Relaxed point defects in YTiSbO6 (Pna21)

Each is one defect in a periodic cell, named by the atoms that it adds and removes. Nearby atoms may have rearranged, and its site needn't be the most stable one. Unless it was free, the lattice is the bulk crystal's, which may come from another functional.

O in place of one Sb atom (O49Sb7Ti8Y8, charge -4, atomic moments summing to 0.9 μB), loosely relaxed in r2SCAN:
72
Lattice="0 5.2248 -7.3711 0 -5.2248 -7.3711 -10.9609 0 0" pbc="T T T"
Y -6.028 0.167 -12.952
O -1.6 0.336 -12.886
O -9.734 0.937 -12.892
O -2.288 -2.014 -11.556
O -7.762 -0.612 -11.528
O -10.701 -1.293 -11.383
O -5.202 -1.34 -11.354
Ti -7.12 -2.395 -11.07
Sb -9.45 0.237 -11.095
Sb -3.975 2.367 -11.116
Ti -1.592 -0.278 -11.023
O -0.264 1.199 -10.733
O -5.705 1.395 -10.714
O -3.142 0.632 -10.587
O -8.657 1.969 -10.565
O -6.782 3.708 -9.384
Y -10.49 -2.399 -9.159
O -3.87 -2.26 -9.227
O -6.753 -1.663 -9.19
O -1.33 -0.954 -9.25
O -9.425 -0.4 -9.231
Y -4.938 -0.294 -9.241
Y -10.437 2.84 -9.179
O -3.913 2.957 -9.226
O -3.144 -4.512 -7.913
O -3.237 0.612 -7.866
O -8.876 1.939 -7.912
O -8.745 -3.172 -7.813
O -0.361 -3.911 -7.671
O -5.751 -3.849 -7.698
O -0.355 1.283 -7.692
O -6.09 2.438 -7.704
O -5.795 1.097 -7.649
Sb -7.026 -2.333 -7.394
Sb -1.577 -0.231 -7.42
Ti -9.359 0.386 -7.38
Sb -1.524 4.973 -7.415
Ti -9.273 -4.986 -7.316
Ti -3.917 -2.875 -7.327
Ti -4.033 2.514 -7.312
O -5.225 -1.375 -7.062
O -10.823 -1.225 -7.068
O -10.725 4.014 -7.058
O -7.822 -0.611 -6.867
O -2.275 3.21 -6.925
O -4.737 4.162 -6.915
O -7.759 4.832 -6.879
O -2.386 -1.959 -6.848
O -4.26 1.689 -5.558
O -4.189 -3.563 -5.55
O -7.022 -2.944 -5.533
Y -0.509 -2.837 -5.544
Y -6.083 0.223 -5.47
O -1.617 0.353 -5.507
O -9.737 0.96 -5.522
Y -0.525 2.385 -5.548
O -7.126 2.135 -5.29
O -2.255 -2.024 -4.16
O -7.81 -0.618 -4.208
O -10.69 -1.284 -4.008
O -5.146 -1.313 -4.039
Ti -1.601 -0.267 -3.652
Sb -9.467 0.262 -3.73
Sb -3.987 2.344 -3.737
Ti -7.07 -2.322 -3.548
O -0.292 1.213 -3.37
O -5.684 1.365 -3.299
O -3.151 0.621 -3.208
O -8.709 1.984 -3.117
O -1.301 -0.93 -1.871
O -9.426 -0.332 -1.854
Y -5.026 -0.248 -1.77

O in place of one Sb atom (O49Sb7Ti8Y8, charge -6, atomic moments summing to 0.9 μB), loosely relaxed in r2SCAN:
72
Lattice="0 5.2248 -7.3711 0 -5.2248 -7.3711 -10.9609 0 0" pbc="T T T"
O -7.868 -0.377 -14.205
Y -5.982 0.025 -13.029
O -1.616 0.299 -12.889
O -9.804 0.941 -12.901
O -2.282 -2.035 -11.545
O -7.782 -0.608 -11.522
O -10.709 -1.313 -11.41
O -5.289 -1.35 -11.265
Ti -7.13 -2.389 -11.061
Sb -9.475 0.227 -11.117
Sb -4.014 2.365 -11.108
Ti -1.633 -0.296 -11.023
O -0.301 1.178 -10.732
O -5.724 1.394 -10.728
O -3.164 0.62 -10.587
O -8.711 1.957 -10.596
O -6.896 3.682 -9.455
O -1.325 -0.996 -9.265
O -9.446 -0.433 -9.257
O -3.903 3 -9.253
Y -10.511 -2.445 -9.178
O -3.885 -2.232 -9.213
O -6.788 -1.697 -9.169
Y -10.452 2.827 -9.188
Y -5.02 -0.19 -9.1
O -3.221 -4.576 -7.95
O -3.205 0.577 -7.86
O -8.854 1.925 -7.948
O -8.801 -3.183 -7.83
O -0.447 -3.97 -7.69
O -5.77 -3.894 -7.73
O -0.298 1.202 -7.732
O -5.577 1.26 -7.6
Sb -7.058 -2.393 -7.391
Sb -1.573 -0.27 -7.434
Ti -9.353 0.371 -7.424
O -5.542 3.827 -7.369
Sb -1.625 4.882 -7.404
Ti -9.36 -4.997 -7.326
Ti -3.949 -2.913 -7.346
Ti -4.154 2.516 -7.224
O -10.828 -1.285 -7.083
O -2.12 3.014 -7.07
O -10.728 3.993 -7.072
O -5.253 -1.447 -7.048
O -2.394 -2.004 -6.873
O -7.812 -0.621 -6.935
O -3.993 4.141 -6.159
O -4.203 -3.557 -5.557
O -7.055 -3.038 -5.567
Y -0.569 -2.863 -5.563
Y -6.065 0.328 -5.631
O -9.738 0.94 -5.558
Y -0.528 2.357 -5.574
O -1.585 0.309 -5.524
O -4.195 1.603 -5.477
O -7.14 2.204 -5.313
O -7.832 -0.635 -4.311
O -2.286 -2.03 -4.181
O -5.188 -1.315 -4.09
O -10.702 -1.312 -4.026
Sb -9.462 0.23 -3.768
Ti -1.629 -0.275 -3.652
Sb -4.017 2.378 -3.714
Ti -7.094 -2.341 -3.592
O -0.289 1.196 -3.403
O -5.719 1.371 -3.316
O -3.14 0.642 -3.203
O -8.725 1.955 -3.137
O -1.293 -0.923 -1.896
O -9.45 -0.343 -1.884
Y -5.122 -0.3 -1.876

Y in place of one O atom (O47Sb8Ti8Y9, charge +1), relaxed in r2SCAN:
72
Lattice="0 5.2248 -7.3711 0 -5.2248 -7.3711 -10.9609 0 0" pbc="T T T"
O -1.637 0.186 -12.904
Y -5.95 0.251 -12.893
O -9.774 1.026 -12.9
O -7.754 -0.551 -11.567
O -2.181 -2.111 -11.475
O -10.616 -1.308 -11.355
O -5.175 -1.317 -11.381
Sb -9.467 0.252 -11.093
Sb -3.841 2.412 -11.081
Ti -7.029 -2.256 -11.037
Ti -1.593 -0.361 -10.965
Ti -6.87 2.739 -10.817
O -0.294 1.181 -10.746
O -5.831 1.304 -10.659
O -8.715 2.108 -10.748
O -3.118 0.462 -10.533
Y -10.49 2.888 -9.294
Y -10.442 -2.401 -9.183
O -3.925 -2.297 -9.223
O -6.748 -1.557 -9.25
O -1.228 -0.98 -9.172
O -9.352 -0.304 -9.21
Y -4.889 -0.223 -9.188
O -6.827 3.625 -9.174
O -3.887 3.109 -9.048
O -8.653 2.064 -7.952
O -3.196 -4.62 -7.905
O -3.182 0.643 -7.851
O -0.347 -3.953 -7.671
O -5.799 -3.899 -7.713
O -8.706 -3.117 -7.678
O -0.229 1.27 -7.742
O -5.775 1.361 -7.681
Sb -6.898 -2.323 -7.504
Sb -1.539 4.925 -7.461
Ti -9.401 -5.007 -7.354
Sb -1.502 -0.23 -7.397
Ti -9.379 0.451 -7.412
Ti -3.853 2.388 -7.354
Sb -6.98 2.904 -7.358
Ti -3.879 -2.916 -7.34
O -5.211 -1.365 -7.067
O -10.696 4.008 -7.07
O -10.707 -1.268 -6.991
O -5.276 3.874 -7.004
O -2.383 -1.927 -6.883
O -2.252 3.188 -6.875
O -7.843 -0.656 -6.782
O -7.844 4.621 -6.83
O -4.172 -3.613 -5.654
Y -5.874 0.308 -5.556
O -1.533 0.434 -5.553
O -9.63 0.971 -5.64
Y -0.906 -3.011 -5.527
O -7.06 -2.874 -5.52
Y -9.116 -2.05 -5.516
O -4.184 1.714 -5.539
O -7.109 2.251 -5.506
Y -0.436 2.415 -5.515
O -2.155 -1.845 -4.209
O -10.661 -1.333 -4.079
O -5.517 -1.267 -3.958
Ti -1.493 -0.185 -3.699
Sb -9.189 0.329 -3.707
Sb -3.934 2.356 -3.727
O -0.051 1.186 -3.408
O -5.747 1.43 -3.397
O -3.162 0.59 -3.246
O -8.564 2.125 -3.082
O -1.253 -0.931 -1.898
O -9.393 -0.276 -1.758
Y -4.98 -0.181 -1.846

Y in place of one O atom (O47Sb8Ti8Y9, charge +3), relaxed in r2SCAN:
72
Lattice="0 5.2248 -7.3711 0 -5.2248 -7.3711 -10.9609 0 0" pbc="T T T"
Y -5.923 0.22 -12.918
O -1.646 0.186 -12.882
O -9.767 1.026 -12.887
O -7.729 -0.536 -11.562
O -2.207 -2.066 -11.484
O -5.147 -1.316 -11.381
O -10.66 -1.294 -11.344
Sb -9.464 0.24 -11.092
Sb -3.918 2.397 -11.078
Ti -7.039 -2.266 -11.05
Ti -1.593 -0.332 -10.964
Ti -6.86 2.704 -10.846
O -0.281 1.177 -10.734
O -5.697 1.322 -10.699
O -8.659 2.105 -10.733
O -3.113 0.662 -10.564
O -6.726 -1.585 -9.263
Y -10.512 2.885 -9.277
Y -10.466 -2.395 -9.171
O -3.907 -2.307 -9.203
O -1.288 -0.961 -9.182
O -9.356 -0.308 -9.208
Y -4.88 -0.234 -9.182
O -3.938 2.978 -9.219
O -6.806 3.619 -9.243
O -8.655 2.071 -7.959
O -3.231 -4.617 -7.818
O -3.188 0.638 -7.845
O -5.762 -3.89 -7.668
O -8.698 -3.123 -7.666
O -5.78 1.349 -7.701
O -0.235 1.276 -7.721
O -0.354 -3.936 -7.645
Sb -6.902 -2.323 -7.508
Ti -3.876 -2.882 -7.366
Sb -1.496 -0.225 -7.388
Ti -9.373 0.454 -7.409
Sb -6.979 2.899 -7.39
Sb -1.531 4.947 -7.442
Ti -9.396 -5.012 -7.343
Ti -3.854 2.359 -7.348
O -5.208 -1.365 -7.077
O -5.237 3.85 -7.082
O -10.709 4.011 -7.058
O -10.72 -1.268 -7.001
O -2.396 -1.923 -6.881
O -2.293 3.201 -6.919
O -7.811 4.623 -6.857
O -7.839 -0.659 -6.782
Y -5.858 0.291 -5.575
O -9.636 0.955 -5.629
O -4.16 1.707 -5.569
O -4.177 -3.508 -5.511
Y -0.948 -2.993 -5.485
O -7.037 -2.831 -5.483
Y -9.135 -2.05 -5.524
O -1.555 0.396 -5.528
O -7.067 2.267 -5.523
Y -0.45 2.405 -5.51
O -2.321 -1.902 -4.155
O -10.733 -1.377 -4.081
O -5.296 -1.35 -3.975
Ti -1.504 -0.19 -3.672
Sb -9.208 0.326 -3.695
Sb -3.933 2.358 -3.739
O -0.087 1.167 -3.403
O -5.722 1.4 -3.414
O -3.128 0.627 -3.208
O -8.58 2.126 -3.105
O -1.286 -0.919 -1.888
O -9.416 -0.271 -1.753
Y -4.944 -0.18 -1.846

Y in place of one O atom (O47Sb8Ti8Y9, charge +5), loosely relaxed in r2SCAN:
72
Lattice="0 5.2248 -7.3711 0 -5.2248 -7.3711 -10.9609 0 0" pbc="T T T"
Y -5.856 0.133 -12.884
O -1.626 0.165 -12.89
O -9.721 0.993 -12.932
O -7.743 -0.632 -11.651
O -2.215 -2.069 -11.476
O -5.144 -1.337 -11.427
O -10.651 -1.32 -11.34
Ti -7.059 -2.357 -11.135
Sb -9.425 0.195 -11.13
Sb -3.945 2.381 -11.082
Ti -1.591 -0.347 -10.968
O -8.525 2 -10.866
O -0.223 1.173 -10.764
O -5.755 1.42 -10.796
O -3.118 0.648 -10.593
O -6.766 -1.426 -9.45
Y -10.525 2.836 -9.268
Y -10.522 -2.405 -9.163
O -3.966 -2.298 -9.198
O -1.282 -0.947 -9.175
O -9.35 -0.335 -9.21
Y -4.87 -0.157 -9.241
O -3.963 2.945 -9.202
O -6.787 3.708 -9.088
O -8.637 2.02 -7.967
O -3.239 -4.614 -7.802
Sb -6.915 -2.309 -7.834
O -3.194 0.609 -7.838
O -0.331 -3.983 -7.659
O -0.194 1.228 -7.674
O -5.792 1.318 -7.694
O -5.848 -3.902 -7.617
O -8.643 -3.172 -7.638
Ti -9.368 0.404 -7.455
Ti -3.881 -2.866 -7.351
Sb -1.514 -0.247 -7.373
Sb -1.544 4.923 -7.446
Ti -9.397 -5.088 -7.329
Ti -3.852 2.322 -7.315
Sb -6.972 2.847 -7.33
O -5.298 -1.426 -7.101
O -10.694 3.973 -7.08
O -10.716 -1.309 -6.991
O -5.227 3.806 -7.023
O -2.387 -1.949 -6.869
O -7.816 -0.792 -6.881
O -2.279 3.172 -6.913
O -7.833 4.561 -6.834
Y -9.101 -2.061 -5.564
O -9.567 0.795 -5.554
O -4.22 -3.489 -5.534
Y -0.923 -3.035 -5.493
Y -5.912 0.205 -5.542
O -1.543 0.358 -5.509
O -4.18 1.654 -5.545
O -7.117 2.167 -5.519
Y -0.469 2.386 -5.499
O -7.773 -0.76 -4.212
O -2.301 -1.94 -4.143
O -5.271 -1.359 -3.97
O -10.585 -1.323 -4.041
Ti -1.612 -0.211 -3.655
Sb -9.41 0.316 -3.65
Sb -3.946 2.359 -3.738
O -0.202 1.206 -3.377
O -5.728 1.418 -3.363
Ti -6.917 -2.275 -3.29
O -3.158 0.619 -3.18
O -8.565 1.992 -3.089
O -1.281 -0.947 -1.893
O -9.347 -0.352 -1.817
Y -4.898 -0.174 -1.796

Y in place of one O atom (O47Sb8Ti8Y9, charge +4, atomic moments summing to 0.7 μB), loosely relaxed in r2SCAN:
72
Lattice="0 5.2248 -7.3711 0 -5.2248 -7.3711 -10.9609 0 0" pbc="T T T"
Y -5.873 0.15 -12.885
O -1.622 0.174 -12.893
O -9.706 0.999 -12.935
O -7.727 -0.624 -11.58
O -2.223 -2.064 -11.493
O -10.652 -1.317 -11.353
O -5.169 -1.331 -11.387
Ti -7.059 -2.355 -11.054
Sb -9.433 0.204 -11.136
Sb -3.953 2.362 -11.087
Ti -1.602 -0.341 -10.977
O -0.238 1.18 -10.779
O -5.763 1.413 -10.782
O -8.549 2.013 -10.843
O -3.14 0.625 -10.586
O -6.755 -1.61 -9.302
Y -10.519 2.829 -9.274
Y -10.506 -2.393 -9.172
O -3.92 -2.294 -9.21
O -1.276 -0.94 -9.188
O -9.368 -0.299 -9.223
Y -4.931 -0.203 -9.209
O -3.951 2.935 -9.208
O -6.777 3.687 -9.096
O -8.65 2.059 -7.95
O -3.203 -4.622 -7.825
O -3.202 0.604 -7.847
O -0.331 -3.984 -7.669
O -5.718 -3.949 -7.67
O -8.746 -3.189 -7.743
O -0.226 1.249 -7.68
O -5.798 1.332 -7.686
Sb -6.901 -2.393 -7.591
Ti -9.357 0.416 -7.455
Sb -1.531 4.915 -7.452
Ti -9.393 -5.047 -7.364
Ti -3.871 -2.873 -7.371
Sb -1.511 -0.245 -7.385
Ti -3.859 2.314 -7.325
Sb -6.978 2.866 -7.31
O -5.215 -1.389 -7.095
O -10.697 3.983 -7.089
O -10.705 -1.293 -6.998
O -5.221 3.806 -7.014
O -2.363 -1.957 -6.882
O -7.86 -0.663 -6.903
O -2.289 3.173 -6.917
O -7.816 4.606 -6.834
Y -9.061 -2.069 -5.597
O -9.612 0.847 -5.552
O -4.214 -3.506 -5.536
Y -0.911 -3.023 -5.505
Y -5.927 0.219 -5.537
O -1.553 0.352 -5.515
O -4.177 1.659 -5.548
O -7.102 2.201 -5.492
Y -0.473 2.388 -5.512
O -7.784 -0.743 -4.219
O -2.306 -1.956 -4.147
O -10.579 -1.333 -4.07
O -5.269 -1.367 -3.976
Ti -1.614 -0.221 -3.664
Sb -9.428 0.316 -3.673
Sb -3.952 2.363 -3.741
O -0.222 1.199 -3.371
O -5.713 1.395 -3.379
Ti -6.926 -2.278 -3.314
O -3.152 0.62 -3.194
O -8.596 1.989 -3.12
O -1.276 -0.96 -1.905
O -9.353 -0.367 -1.839
Y -4.878 -0.192 -1.808

Y in place of one Sb atom (O48Sb7Ti8Y9, charge -2), loosely relaxed in r2SCAN:
72
Lattice="0 5.2248 -7.3711 0 -5.2248 -7.3711 -10.9609 0 0" pbc="T T T"
O -7.809 -0.382 -14.195
Y -5.964 0.224 -12.903
O -1.588 0.345 -12.88
O -9.719 0.95 -12.893
O -2.238 -2.008 -11.532
O -7.726 -0.627 -11.526
O -10.663 -1.299 -11.392
O -5.175 -1.323 -11.358
Sb -9.42 0.228 -11.1
Sb -3.942 2.371 -11.108
Ti -7.074 -2.391 -11.023
Ti -1.585 -0.271 -11.016
O -5.697 1.411 -10.758
O -0.231 1.189 -10.734
O -3.129 0.632 -10.569
O -8.608 1.965 -10.573
O -6.726 3.671 -9.401
Y -10.496 -2.41 -9.212
O -3.865 -2.249 -9.198
O -6.746 -1.676 -9.207
O -1.306 -0.962 -9.241
O -9.404 -0.421 -9.232
Y -4.965 -0.221 -9.177
Y -10.538 2.833 -9.22
O -3.881 2.956 -9.226
O -3.207 -4.588 -7.858
O -3.221 0.585 -7.853
O -8.968 1.894 -7.95
O -8.752 -3.168 -7.834
O -5.761 -3.885 -7.692
O -0.341 -3.925 -7.675
O -0.379 1.264 -7.688
O -5.617 1.279 -7.65
Sb -7.019 -2.357 -7.415
Sb -1.57 -0.259 -7.419
Ti -9.419 0.245 -7.367
Y -7.134 2.839 -7.446
Sb -1.539 4.97 -7.4
Ti -9.359 -4.925 -7.323
Ti -3.904 -2.877 -7.334
Ti -3.985 2.39 -7.325
O -5.231 -1.419 -7.057
O -10.781 -1.233 -7.073
O -5.095 3.894 -7.051
O -10.724 4.02 -7.063
O -2.353 -1.99 -6.853
O -7.802 -0.592 -6.922
O -2.307 3.232 -6.884
O -4.163 -3.565 -5.545
O -7.035 -2.948 -5.546
Y -0.508 -2.841 -5.522
Y -5.939 0.237 -5.532
O -1.589 0.319 -5.507
O -9.697 0.925 -5.547
O -4.159 1.685 -5.515
Y -0.515 2.372 -5.548
O -7.076 2.166 -5.349
O -7.753 -0.612 -4.248
O -2.224 -2.021 -4.146
O -5.111 -1.306 -4.058
O -10.66 -1.298 -4
Ti -1.588 -0.255 -3.655
Sb -9.422 0.234 -3.738
Sb -3.947 2.383 -3.712
Ti -7.059 -2.317 -3.642
O -0.237 1.199 -3.387
O -5.663 1.39 -3.323
O -3.113 0.652 -3.181
O -8.647 1.962 -3.145
O -1.305 -0.913 -1.858
O -9.386 -0.362 -1.841
Y -4.955 -0.237 -1.826

Y in place of one Sb atom (O48Sb7Ti8Y9, charge -1, atomic moments summing to 0.9 μB), loosely relaxed in r2SCAN:
72
Lattice="0 5.2248 -7.3711 0 -5.2248 -7.3711 -10.9609 0 0" pbc="T T T"
Y -5.949 0.187 -12.934
O -1.587 0.349 -12.872
O -9.707 0.946 -12.879
O -2.234 -2.001 -11.532
O -7.726 -0.632 -11.539
O -10.665 -1.305 -11.374
O -5.173 -1.311 -11.364
Sb -9.421 0.21 -11.089
Sb -3.926 2.375 -11.123
Ti -7.073 -2.388 -11.039
Ti -1.581 -0.267 -11.01
O -0.218 1.184 -10.722
O -5.708 1.413 -10.741
O -3.134 0.638 -10.565
O -8.582 1.94 -10.562
Y -10.507 -2.409 -9.198
O -3.87 -2.254 -9.199
O -6.757 -1.655 -9.22
O -1.312 -0.954 -9.231
O -9.383 -0.431 -9.21
Y -4.955 -0.222 -9.173
Y -10.55 2.83 -9.21
O -3.918 2.971 -9.247
O -3.202 -4.582 -7.854
O -8.967 1.887 -7.939
O -8.751 -3.167 -7.826
O -3.224 0.597 -7.848
O -5.765 -3.881 -7.699
O -0.331 -3.927 -7.664
O -5.639 1.295 -7.673
O -0.366 1.254 -7.665
Y -7.149 2.842 -7.465
Sb -7.017 -2.355 -7.439
Sb -1.577 -0.259 -7.408
Ti -9.435 0.24 -7.355
Sb -1.533 4.972 -7.39
Ti -9.363 -4.924 -7.303
Ti -3.904 -2.875 -7.333
Ti -3.985 2.394 -7.339
O -5.242 -1.419 -7.059
O -10.785 -1.23 -7.064
O -5.122 3.897 -7.101
O -10.724 4.017 -7.054
O -2.314 3.231 -6.896
O -2.362 -1.987 -6.843
O -7.805 -0.618 -6.832
O -7.804 4.832 -6.833
O -7.057 -2.968 -5.555
O -4.179 -3.578 -5.546
Y -0.498 -2.842 -5.516
Y -5.9 0.254 -5.545
O -1.593 0.324 -5.498
O -9.676 0.913 -5.524
O -4.159 1.713 -5.531
Y -0.513 2.374 -5.539
O -7.07 2.183 -5.383
O -7.713 -0.626 -4.174
O -2.208 -2.022 -4.143
O -5.111 -1.326 -4.089
O -10.648 -1.3 -3.99
Ti -7.038 -2.436 -3.73
Ti -1.589 -0.252 -3.652
Sb -9.444 0.243 -3.705
Sb -3.942 2.398 -3.721
O -0.245 1.203 -3.374
O -5.659 1.4 -3.343
O -3.122 0.656 -3.192
O -8.636 1.957 -3.14
O -6.796 -1.457 -2.104
O -1.312 -0.908 -1.854
O -9.384 -0.374 -1.831
Y -4.919 -0.194 -1.845

Ti in place of one O atom (O47Sb8Ti9Y8, charge +2), relaxed in r2SCAN:
72
Lattice="0 5.2248 -7.3711 0 -5.2248 -7.3711 -10.9609 0 0" pbc="T T T"
Y -5.925 0.186 -12.906
O -1.618 0.174 -12.903
O -7.601 -0.675 -11.615
O -2.19 -2.076 -11.47
O -5.118 -1.343 -11.37
O -10.677 -1.26 -11.303
Sb -3.904 2.355 -11.065
Ti -7.004 -2.318 -11.034
Ti -1.526 -0.247 -10.96
Sb -9.331 0.173 -10.94
O -8.633 2.676 -10.918
O -5.739 1.342 -10.7
O -0.511 1.287 -10.715
O -3.194 0.603 -10.568
Y -10.464 2.863 -9.332
Y -10.494 -2.436 -9.165
O -3.919 -2.33 -9.183
O -6.729 -1.602 -9.226
O -1.279 -0.967 -9.163
Y -4.904 -0.249 -9.192
O -3.936 2.983 -9.222
O -6.764 3.638 -9.215
O -9.311 -0.529 -9.017
O -8.618 1.958 -8.066
O -3.233 -4.631 -7.811
O -3.205 0.624 -7.845
O -0.373 -3.957 -7.677
O -5.779 -3.899 -7.653
O -8.711 -3.154 -7.729
O -5.788 1.325 -7.703
O -0.229 1.253 -7.735
Sb -6.962 -2.345 -7.473
Sb -1.527 4.925 -7.461
Ti -9.4 -4.987 -7.405
Ti -3.906 -2.887 -7.355
Sb -1.501 -0.231 -7.386
Sb -7.018 2.864 -7.393
Ti -9.418 0.362 -7.349
Ti -3.871 2.342 -7.346
O -5.258 -1.382 -7.052
O -5.258 3.815 -7.063
O -10.702 4.022 -7.055
O -2.427 -1.918 -6.883
O -10.707 -1.29 -6.912
O -2.302 3.19 -6.942
O -7.855 4.59 -6.857
O -7.97 -0.795 -6.569
O -9.764 -3.863 -5.553
Y -5.842 0.292 -5.576
O -9.64 1.122 -5.637
O -4.141 1.693 -5.567
O -4.203 -3.512 -5.506
Y -0.921 -2.964 -5.512
O -7.152 -2.906 -5.507
O -1.572 0.413 -5.537
O -7.06 2.197 -5.535
Y -0.478 2.449 -5.498
Ti -9.113 -2.168 -5.392
O -10.634 -1.408 -4.264
O -2.344 -1.883 -4.176
O -5.27 -1.338 -4.008
Sb -9.172 0.379 -3.795
Ti -1.52 -0.189 -3.692
Sb -3.893 2.363 -3.735
Ti -6.811 -2.406 -3.5
O -0.092 1.124 -3.428
O -5.672 1.369 -3.411
O -3.102 0.622 -3.189
O -8.608 2.172 -3.114
O -1.248 -0.948 -1.919
O -9.412 -0.266 -1.774
Y -4.934 -0.177 -1.822

Ti in place of one O atom (O47Sb8Ti9Y8, charge +4), loosely relaxed in r2SCAN:
72
Lattice="0 5.2248 -7.3711 0 -5.2248 -7.3711 -10.9609 0 0" pbc="T T T"
Y -6.102 0.078 -12.891
O -9.671 0.877 -12.892
O -1.71 0.393 -12.841
O -2.277 -2.074 -11.618
O -7.757 -0.645 -11.479
O -10.69 -1.363 -11.367
O -5.17 -1.354 -11.4
Sb -3.943 2.108 -11.301
Sb -9.491 0.158 -11.085
Ti -7.088 -2.363 -10.97
Ti -1.611 -0.356 -11.02
O -0.284 1.145 -10.725
O -5.834 1.341 -10.745
O -8.718 1.921 -10.545
O -3.128 0.453 -10.418
O -3.877 -2.289 -9.276
O -1.297 -1.118 -9.252
O -3.925 2.79 -9.347
O -6.732 3.517 -9.302
Y -10.423 -2.476 -9.185
O -6.707 -1.74 -9.167
O -9.41 -0.402 -9.187
Y -5.041 -0.208 -9.21
Y -10.468 2.795 -9.17
O -3.229 -4.614 -7.823
O -8.692 -3.288 -7.816
O -8.709 1.957 -7.841
O -3.259 0.464 -7.702
O -5.818 1.293 -7.684
O -0.273 1.26 -7.674
O -0.336 -3.967 -7.635
O -5.652 -3.882 -7.61
Ti -3.916 -2.891 -7.598
Sb -1.444 -0.277 -7.551
Ti -3.912 2.34 -7.503
Sb -7.017 2.842 -7.474
Sb -7.008 -2.435 -7.375
Ti -9.391 -5.005 -7.311
Ti -9.358 0.219 -7.348
Sb -1.55 4.957 -7.312
O -10.755 -1.259 -7.05
O -5.209 3.766 -7.131
O -10.773 3.982 -7.014
O -5.106 -1.383 -6.93
O -7.83 -0.717 -6.894
O -2.407 3.198 -6.907
O -7.793 4.577 -6.923
O -2.51 -1.872 -6.766
O -1.697 0.298 -5.585
O -4.195 1.362 -5.572
O -6.978 -3.016 -5.506
Y -0.454 -2.87 -5.488
Ti -3.468 -0.528 -5.515
Y -6.327 0.29 -5.513
O -9.635 0.839 -5.53
Y -0.457 2.329 -5.51
O -7.038 2.383 -5.527
O -2.32 -1.773 -4.279
O -4.858 -1.08 -4.284
O -7.76 -0.74 -4.139
O -10.701 -1.315 -3.938
Sb -3.974 2.333 -3.828
Sb -9.405 0.174 -3.699
Ti -7.181 -2.516 -3.617
Ti -1.455 -0.278 -3.434
O -0.198 1.182 -3.384
O -5.716 1.392 -3.383
O -3.108 0.618 -3.297
O -8.584 1.905 -3.183
Y -4.949 -0.299 -1.936
O -1.349 -0.989 -1.775
O -9.418 -0.381 -1.803

Ti in place of one O atom (O47Sb8Ti9Y8, charge +6), loosely relaxed in r2SCAN:
72
Lattice="0 5.2248 -7.3711 0 -5.2248 -7.3711 -10.9609 0 0" pbc="T T T"
Y -5.868 0.147 -12.89
O -1.588 0.16 -12.882
O -9.572 1.295 -12.883
O -7.768 -0.615 -11.657
O -2.203 -2.075 -11.45
O -10.627 -1.29 -11.353
O -5.171 -1.321 -11.419
Ti -7.077 -2.347 -11.138
Sb -9.414 0.24 -11.09
Sb -3.957 2.394 -11.092
Ti -1.597 -0.338 -10.974
O -0.23 1.173 -10.753
O -5.761 1.416 -10.831
O -3.118 0.652 -10.597
O -8.527 1.936 -10.574
O -6.811 -1.431 -9.427
Y -4.918 -0.142 -9.252
Y -10.494 2.812 -9.265
Y -10.499 -2.428 -9.196
O -3.977 -2.278 -9.197
O -9.365 -0.362 -9.17
O -3.966 2.945 -9.205
O -1.232 -0.954 -9.137
O -6.809 3.7 -9.116
O -8.671 2.036 -7.899
O -3.219 -4.607 -7.821
Sb -6.913 -2.335 -7.814
O -3.252 0.618 -7.845
O -0.2 1.189 -7.66
O -5.831 1.32 -7.692
O -0.294 -3.984 -7.646
O -5.837 -3.915 -7.621
O -8.666 -3.138 -7.621
Sb -1.528 4.928 -7.45
Ti -9.394 -5.051 -7.362
Ti -3.868 -2.87 -7.357
Sb -1.594 -0.217 -7.387
Ti -9.374 0.419 -7.446
Ti -3.869 2.362 -7.319
Sb -6.985 2.866 -7.336
O -5.321 -1.425 -7.096
O -10.671 4.004 -7.06
O -5.232 3.816 -7.035
O -2.349 -1.954 -6.877
O -10.56 -1.407 -6.858
O -2.263 3.173 -6.931
O -7.904 -0.902 -6.789
O -7.839 4.595 -6.848
Ti -9.185 -1.964 -5.733
O -9.557 0.824 -5.561
O -4.201 -3.482 -5.547
Y -0.896 -3.019 -5.461
Y -5.899 0.212 -5.54
O -1.517 0.332 -5.521
O -4.171 1.674 -5.547
O -7.112 2.189 -5.519
Y -0.454 2.397 -5.495
O -7.87 -0.921 -4.359
O -10.383 -1.465 -4.214
O -2.3 -1.923 -4.132
O -5.282 -1.35 -3.967
Sb -9.387 0.263 -3.698
Sb -3.965 2.388 -3.739
Ti -1.672 -0.189 -3.642
O -0.181 1.142 -3.406
O -5.739 1.425 -3.369
Ti -6.97 -2.318 -3.313
O -3.185 0.636 -3.179
O -8.552 1.935 -3.1
O -1.234 -0.933 -1.917
O -9.346 -0.362 -1.835
Y -4.925 -0.185 -1.81
